Relaxed structures: Sr2OsO6

In Sr2OsO6, one Sr atom in 6 was replaced by Na, Sc or Y. All runs used one cell of 27 atoms, in which the atoms and the lattice relaxed.

Sr2OsO6 (P-3), relaxed in r2SCAN (VASP):
{"group": "P-3", "cell": {"a": 5.491, "c": 4.382}, "sites": [["O", "6g", 0.1408, 0.8181, 0.2383], ["Os", "1a", 0, 0, 0], ["Sr", "2d", "1/3", "2/3", 0.7137]]}

Sr2OsO6 (P-3), relaxed in PBEsol (VASP):
{"group": "P-3", "cell": {"a": 5.471, "c": 4.339}, "sites": [["O", "6g", 0.1336, 0.8097, 0.2415], ["Os", "1a", 0, 0, 0], ["Sr", "2d", "1/3", "2/3", 0.7146]]}

Na substituting for Sr in Sr2OsO6 (P-3), 1 in 6, spin-polarized, relaxed in r2SCAN (VASP):
{"group": "R3", "cell": {"a": 9.527, "c": 13.069}, "sites": [["Na", "3a", 0, 0, 0.4555], ["O", "9b", 0.0163, 0.5177, 0.4118], ["O", "9b", 0.0192, 0.5143, 0.7459], ["O", "9b", 0.029, 0.5185, 0.0807], ["O", "9b", 0.1656, 0.6813, 0.5854], ["O", "9b", 0.1698, 0.6894, 0.2577], ["O", "9b", 0.1741, 0.6882, 0.916], ["Os", "9b", 0.0014, 0.6813, 0.3334], ["Sr", "3a", 0, 0, 0.0872], ["Sr", "3a", 0, 0, 0.7583], ["Sr", "9b", 0.0068, 0.3336, 0.5689]]}

Na substituting for Sr in Sr2OsO6 (P-3), 1 in 6, spin-polarized, relaxed in PBEsol (VASP):
{"group": "R3", "cell": {"a": 9.489, "c": 12.961}, "sites": [["Na", "3a", 0, 0, 0.453], ["O", "9b", 0.0181, 0.5174, 0.4125], ["O", "9b", 0.0212, 0.514, 0.7471], ["O", "9b", 0.0291, 0.5189, 0.0821], ["O", "9b", 0.1676, 0.6827, 0.5845], ["O", "9b", 0.1714, 0.6911, 0.2563], ["O", "9b", 0.1752, 0.69, 0.9152], ["Os", "9b", 0.0007, 0.6792, 0.3335], ["Sr", "3a", 0, 0, 0.0882], ["Sr", "3a", 0, 0, 0.7576], ["Sr", "9b", 0.0059, 0.3334, 0.5692]]}

Sc substituting for Sr in Sr2OsO6 (P-3), 1 in 6, spin-polarized, relaxed in r2SCAN (VASP):
{"group": "R3", "cell": {"a": 9.494, "c": 13.163}, "sites": [["O", "9b", 0.0288, 0.5019, 0.7326], ["O", "9b", 0.0334, 0.542, 0.4108], ["O", "9b", 0.0876, 0.5589, 0.0893], ["O", "9b", 0.1617, 0.6764, 0.9067], ["O", "9b", 0.165, 0.6925, 0.5847], ["O", "9b", 0.1899, 0.1334, 0.5996], ["Os", "9b", 0.019, 0.6705, 0.0011], ["Sc", "3a", 0, 0, 0.4978], ["Sr", "3a", 0, 0, 0.0796], ["Sr", "3a", 0, 0, 0.7607], ["Sr", "9b", 0.0016, 0.3473, 0.5625]]}

Sc substituting for Sr in Sr2OsO6 (P-3), 1 in 6, spin-polarized, relaxed in PBEsol (VASP):
{"group": "R3", "cell": {"a": 9.448, "c": 13.065}, "sites": [["O", "9b", 0.0298, 0.5015, 0.3996], ["O", "9b", 0.0341, 0.5418, 0.0798], ["O", "9b", 0.0887, 0.5586, 0.7564], ["O", "9b", 0.1635, 0.6776, 0.5721], ["O", "9b", 0.1669, 0.6953, 0.2506], ["O", "9b", 0.1894, 0.1336, 0.2659], ["Os", "9b", 0.0181, 0.6699, 0.6674], ["Sc", "3a", 0, 0, 0.1629], ["Sr", "3a", 0, 0, 0.4277], ["Sr", "3a", 0, 0, 0.746], ["Sr", "9b", 0.0001, 0.3469, 0.2293]]}

Y substituting for Sr in Sr2OsO6 (P-3), 1 in 6, relaxed in r2SCAN (VASP):
{"group": "R3", "cell": {"a": 9.497, "c": 13.067}, "sites": [["O", "9b", 0.0216, 0.5099, 0.4083], ["O", "9b", 0.0291, 0.5282, 0.0771], ["O", "9b", 0.0556, 0.533, 0.7503], ["O", "9b", 0.1675, 0.6878, 0.2518], ["O", "9b", 0.1682, 0.6824, 0.5791], ["O", "9b", 0.1854, 0.146, 0.2582], ["Os", "9b", 0.0084, 0.6678, 0.666], ["Sr", "3a", 0, 0, 0.426], ["Sr", "3a", 0, 0, 0.7564], ["Sr", "9b", 0.0007, 0.3423, 0.238], ["Y", "3a", 0, 0, 0.1306]]}

Y substituting for Sr in Sr2OsO6 (P-3), 1 in 6, relaxed in PBEsol (VASP):
{"group": "R3", "cell": {"a": 9.454, "c": 12.956}, "sites": [["O", "9b", 0.0233, 0.5099, 0.7424], ["O", "9b", 0.0304, 0.5282, 0.4124], ["O", "9b", 0.0563, 0.5327, 0.0843], ["O", "9b", 0.1696, 0.6906, 0.5843], ["O", "9b", 0.1699, 0.6839, 0.9115], ["O", "9b", 0.185, 0.1453, 0.5906], ["Os", "9b", 0.0079, 0.6676, 0.9992], ["Sr", "3a", 0, 0, 0.0893], ["Sr", "3a", 0, 0, 0.7593], ["Sr", "9b", 0.0001, 0.3421, 0.5716], ["Y", "3a", 0, 0, 0.4628]]}
